Relaxed surfaces of ScTi2O5 (Cmcm)

Miller indices refer to the conventional cell with roughly a = 3.8 Å, b = 10.0 Å, c = 10.2 Å. A slab's termination, or an adsorbate's site, needn't be the most stable one. Unless it was free, the lattice is the bulk crystal's, which may come from another functional.

A (110) slab (40 O, 8 Sc and 16 Ti atoms), relaxed in r2SCAN:
64
Lattice="5.3123 0 0 0 10.1676 0 0 0 27.8223" pbc="T T F"
O 4.039 0.707 7.568
O 4.039 4.377 7.568
O 3.152 7.626 7.927
Sc 3.118 2.542 7.95
Ti 2.592 5.733 8.196
Ti 2.592 9.518 8.196
O 1.624 1.163 8.322
O 1.624 3.921 8.322
O 0.755 6.215 8.588
O 0.755 9.036 8.588
Ti 5.308 0.58 8.964
Ti 5.308 4.503 8.964
Sc 4.751 7.626 9.241
O 4.487 2.542 9.392
O 3.762 5.753 9.75
O 3.762 9.498 9.75
O 0.29 0.68 10.968
O 0.29 4.404 10.968
O 4.826 7.626 11.335
Sc 4.587 2.542 11.424
Ti 4.014 5.691 11.685
Ti 4.014 9.56 11.685
O 3.196 1.139 11.996
O 3.196 3.945 11.996
O 2.37 6.242 12.3
O 2.37 9.01 12.3
Ti 1.496 0.624 12.587
Ti 1.496 4.46 12.587
Sc 0.943 7.626 12.825
O 0.686 2.542 12.927
O 5.233 5.756 13.216
O 5.233 9.496 13.216
O 1.683 0.672 14.606
O 1.683 4.412 14.606
O 0.918 7.626 14.895
Sc 0.661 2.542 14.998
Ti 0.108 5.708 15.236
Ti 0.108 9.544 15.236
O 4.547 1.158 15.522
O 4.547 3.926 15.522
O 3.721 6.222 15.827
O 3.721 9.029 15.827
Ti 2.903 0.608 16.137
Ti 2.903 4.476 16.137
Sc 2.33 7.626 16.399
O 2.09 2.542 16.488
O 1.314 5.763 16.855
O 1.314 9.488 16.855
O 3.154 0.67 18.073
O 3.154 4.414 18.073
O 2.43 7.626 18.431
Sc 2.165 2.542 18.582
Ti 1.608 5.664 18.859
Ti 1.608 9.587 18.859
O 0.849 1.132 19.235
O 0.849 3.952 19.235
O 5.293 6.247 19.501
O 5.293 9.005 19.501
Ti 4.325 0.649 19.627
Ti 4.325 4.434 19.627
O 3.764 2.542 19.895
Sc 3.798 7.626 19.873
O 2.878 5.791 20.255
O 2.878 9.461 20.255

A (100) slab (120 O, 24 Sc and 48 Ti atoms), relaxed in r2SCAN:
192
Lattice="10.1676 0 0 0 19.8155 0 0 0 24.482" pbc="T T F"
O 1.141 9.503 7.282
O 3.943 9.503 7.282
O 1.141 19.411 7.282
O 3.943 19.411 7.282
O 6.245 0.404 7.365
O 9.007 0.404 7.365
O 5.733 2.875 7.405
O 9.518 2.875 7.405
O 6.245 10.312 7.365
O 9.007 10.312 7.365
O 5.733 12.783 7.405
O 9.518 12.783 7.405
Sc 7.626 1.916 7.486
O 2.542 2.072 7.499
O 0.66 7.005 7.492
O 4.424 7.005 7.492
O 7.626 7.837 7.458
Sc 2.542 8.034 7.501
Sc 7.626 11.824 7.486
O 2.542 11.979 7.499
O 0.66 16.913 7.492
O 4.424 16.913 7.492
O 7.626 17.745 7.458
Sc 2.542 17.942 7.501
Ti 0.653 1.408 7.585
Ti 4.43 1.408 7.585
Ti 5.753 8.529 7.576
Ti 9.498 8.529 7.576
Ti 0.653 11.315 7.585
Ti 4.43 11.315 7.585
Ti 5.753 18.436 7.576
Ti 9.498 18.436 7.576
O 7.626 2.677 9.337
Sc 2.542 3.005 9.344
Ti 5.687 3.601 9.257
Ti 9.565 3.601 9.257
O 1.164 4.545 9.268
O 3.92 4.545 9.268
O 6.215 5.434 9.291
O 9.037 5.434 9.291
Ti 0.594 6.306 9.281
Ti 4.49 6.306 9.281
Sc 7.626 6.944 9.336
O 2.542 7.235 9.344
O 7.626 12.585 9.337
Sc 2.542 12.913 9.344
Ti 5.687 13.508 9.257
Ti 9.565 13.508 9.257
O 1.164 14.453 9.268
O 3.92 14.453 9.268
O 6.215 15.342 9.291
O 9.037 15.342 9.291
Ti 0.594 16.214 9.281
Ti 4.49 16.214 9.281
Sc 7.626 16.852 9.336
O 2.542 17.143 9.344
O 0.677 1.869 9.437
O 4.407 1.869 9.437
O 5.79 8.09 9.412
O 9.461 8.09 9.412
O 0.677 11.777 9.437
O 4.407 11.777 9.437
O 5.79 17.998 9.412
O 9.461 17.998 9.412
O 0.667 6.866 11.213
O 4.417 6.866 11.213
O 0.667 16.774 11.213
O 4.417 16.774 11.213
Sc 7.626 1.973 11.276
O 2.542 2.216 11.296
O 5.766 3.072 11.268
O 9.486 3.072 11.268
O 7.626 7.679 11.318
Sc 2.542 7.971 11.265
Ti 5.717 8.573 11.347
Ti 9.534 8.573 11.347
O 1.154 9.489 11.325
O 3.93 9.489 11.325
Sc 7.626 11.881 11.276
O 2.542 12.124 11.296
O 5.766 12.98 11.268
O 9.486 12.98 11.268
O 7.626 17.586 11.318
Sc 2.542 17.879 11.265
Ti 5.717 18.481 11.347
Ti 9.534 18.481 11.347
O 1.154 19.397 11.325
O 3.93 19.397 11.325
O 6.224 0.466 11.355
O 9.028 0.466 11.355
Ti 0.616 1.34 11.352
Ti 4.468 1.34 11.352
O 6.224 10.374 11.355
O 9.028 10.374 11.355
Ti 0.616 11.248 11.352
Ti 4.468 11.248 11.352
Ti 5.7 3.624 13.13
Ti 9.551 3.624 13.13
O 1.14 4.498 13.127
O 3.944 4.498 13.127
Ti 0.634 6.298 13.135
Ti 4.45 6.298 13.135
Ti 5.7 13.532 13.13
Ti 9.551 13.532 13.13
O 1.14 14.405 13.127
O 3.944 14.405 13.127
Ti 0.634 16.206 13.135
Ti 4.45 16.206 13.135
O 0.682 1.892 13.214
O 4.402 1.892 13.214
O 7.626 2.748 13.186
Sc 2.542 2.991 13.206
O 6.238 5.382 13.157
O 9.014 5.382 13.157
Sc 7.626 6.9 13.217
O 2.542 7.193 13.164
O 0.682 11.8 13.214
O 4.402 11.8 13.214
O 7.626 12.656 13.186
Sc 2.542 12.899 13.206
O 6.238 15.29 13.157
O 9.014 15.29 13.157
Sc 7.626 16.808 13.217
O 2.542 17.101 13.164
O 5.751 8.006 13.269
O 9.501 8.006 13.269
O 5.751 17.913 13.269
O 9.501 17.913 13.269
O 5.761 3.095 15.045
O 9.491 3.095 15.045
O 5.761 13.003 15.045
O 9.491 13.003 15.045
Sc 7.626 1.959 15.138
O 2.542 2.287 15.145
O 0.706 6.781 15.07
O 4.377 6.781 15.07
O 7.626 7.637 15.138
Sc 2.542 7.928 15.146
Sc 7.626 11.867 15.138
O 2.542 12.195 15.145
O 0.706 16.689 15.07
O 4.377 16.689 15.07
O 7.626 17.544 15.138
Sc 2.542 17.835 15.146
O 6.248 0.418 15.214
O 9.003 0.418 15.214
Ti 0.603 1.363 15.225
Ti 4.481 1.363 15.225
Ti 5.678 8.565 15.201
Ti 9.574 8.565 15.201
O 1.131 9.438 15.191
O 3.953 9.438 15.191
O 6.248 10.326 15.214
O 9.003 10.326 15.214
Ti 0.603 11.271 15.225
Ti 4.481 11.271 15.225
Ti 5.678 18.473 15.201
Ti 9.574 18.473 15.201
O 1.131 19.345 15.191
O 3.953 19.345 15.191
Ti 5.737 3.556 16.897
Ti 9.514 3.556 16.897
Ti 0.669 6.343 16.906
Ti 4.414 6.343 16.906
Ti 5.737 13.464 16.897
Ti 9.514 13.464 16.897
Ti 0.669 16.251 16.906
Ti 4.414 16.251 16.906
O 7.626 2.892 16.983
Sc 2.542 3.048 16.996
Sc 7.626 6.838 16.981
O 2.542 7.035 17.024
O 5.744 7.867 16.99
O 9.507 7.867 16.99
O 7.626 12.8 16.983
Sc 2.542 12.955 16.996
Sc 7.626 16.746 16.981
O 2.542 16.943 17.024
O 5.744 17.775 16.99
O 9.507 17.775 16.99
O 0.649 2.089 17.077
O 4.435 2.089 17.077
O 1.161 4.56 17.117
O 3.923 4.56 17.117
O 0.649 11.997 17.077
O 4.435 11.997 17.077
O 1.161 14.468 17.117
O 3.923 14.468 17.117
O 6.224 5.369 17.2
O 9.027 5.369 17.2
O 6.224 15.277 17.2
O 9.027 15.277 17.2

A (011) slab (60 O, 12 Sc and 24 Ti atoms, net moment 0.6 μB), relaxed in r2SCAN with the first 36 atoms held:
96
Lattice="7.6611 0 0 -3.8362 14.1966 0 0 0 25.2736" pbc="T T F"
O -0.006 11.068 10.728
O 3.824 11.068 10.728
Ti 1.916 2.963 10.998
Ti 5.747 2.963 10.998
O 1.913 0.838 11.326
O 5.744 0.838 11.326
O -0.001 2.62 11.444
O 3.83 2.62 11.444
Ti -0.004 0.494 11.771
Ti 3.827 0.494 11.771
O 1.913 6.586 12.042
O 5.744 6.586 12.042
O -0.005 8.909 12.274
O 3.826 8.909 12.274
Ti -1.922 8.472 12.629
Ti 1.909 8.472 12.629
O -0.006 13.067 12.675
O 3.824 13.067 12.675
Sc -0.005 11.009 12.788
Sc 3.825 11.009 12.788
O 1.915 3.727 12.976
O 5.746 3.727 12.976
O -1.921 10.47 13.341
O 1.91 10.47 13.341
Sc 0 3.188 13.53
Sc 3.83 3.188 13.53
O 0.001 1.13 13.642
O 3.831 1.13 13.642
Ti 1.916 5.724 13.689
Ti 5.747 5.724 13.689
O -0.001 5.288 14.044
O 3.83 5.288 14.044
O -1.919 7.611 14.276
O 1.912 7.611 14.276
Ti -0.002 13.703 14.546
Ti 3.828 13.703 14.546
O -0.024 4.107 7.704
O 3.807 4.107 7.704
Ti -0.025 6.032 7.744
Ti 3.806 6.032 7.744
O 1.897 6.096 7.749
O 5.727 6.096 7.749
Ti 1.894 4.002 8.361
Ti 5.724 4.002 8.361
O -0.01 10.148 8.469
O 3.821 10.148 8.469
O -1.925 12.421 8.721
O 1.906 12.421 8.721
O 1.899 2.214 9.037
O 5.73 2.214 9.037
Ti -0.008 11.861 9.109
Ti 3.822 11.861 9.109
Sc 1.911 0.237 9.378
Sc 5.741 0.237 9.378
O -0.012 7.198 9.377
O 3.818 7.198 9.377
O -0.009 13.927 9.812
O 3.821 13.927 9.812
Sc 1.902 6.708 10.011
Sc 5.733 6.708 10.011
O 1.791 4.676 10.133
O 5.622 4.676 10.133
Ti -0.008 9.198 10.05
Ti 3.823 9.198 10.05
O -1.924 8.765 10.498
O 1.907 8.765 10.498
O -1.919 13.497 14.906
O 1.912 13.497 14.906
O -0.004 11.629 14.99
O 3.827 11.629 14.99
O 0.002 3.133 15.568
O 3.832 3.133 15.568
Ti -1.919 11.25 15.646
Ti 1.912 11.25 15.646
O 1.915 5.414 15.827
O 5.746 5.414 15.827
Ti 0 5.122 16.229
Ti 3.83 5.122 16.229
O -1.918 9.601 16.237
O 1.913 9.601 16.237
Sc -1.916 7.642 16.282
Sc 1.914 7.642 16.282
O 0.002 0.378 16.443
O 3.833 0.378 16.443
O -0.001 7 16.711
O 3.83 7 16.711
Sc -1.919 14.083 16.893
Sc 1.912 14.083 16.893
Ti 0.003 2.431 17.204
Ti 3.834 2.431 17.204
O -1.919 12.155 17.183
O 1.911 12.155 17.183
O 1.917 1.902 17.597
O 5.747 1.902 17.597
O 0.001 4.167 17.791
O 3.832 4.167 17.791
